Relaxed structures from a DFT study of gaseous WF4; name: tungsten tetrafluoride

They can include metastable forms and fragments. An ion may have rearranged or come apart. Learned potentials proposed many of the starting structures.

The cation of WF4 (4 F and 1 W atoms, charge +1, doublet), relaxed in ωB97X-D3(BJ):
5
pbc="F F F"
W 0 -0.001 -0.001
F 0.502 -1.558 -0.73
F 0.811 1.594 -0.098
F 0.192 -0.365 1.743
F -1.505 0.33 -0.915

The anion of WF4 (4 F and 1 W atoms, charge -1, doublet), relaxed in ωB97X-D3(BJ):
5
pbc="F F F"
W 0.001 0 0
F -0.194 -1.842 -0.455
F 0.194 1.842 0.455
F 1.079 -0.348 1.531
F -1.08 0.347 -1.531
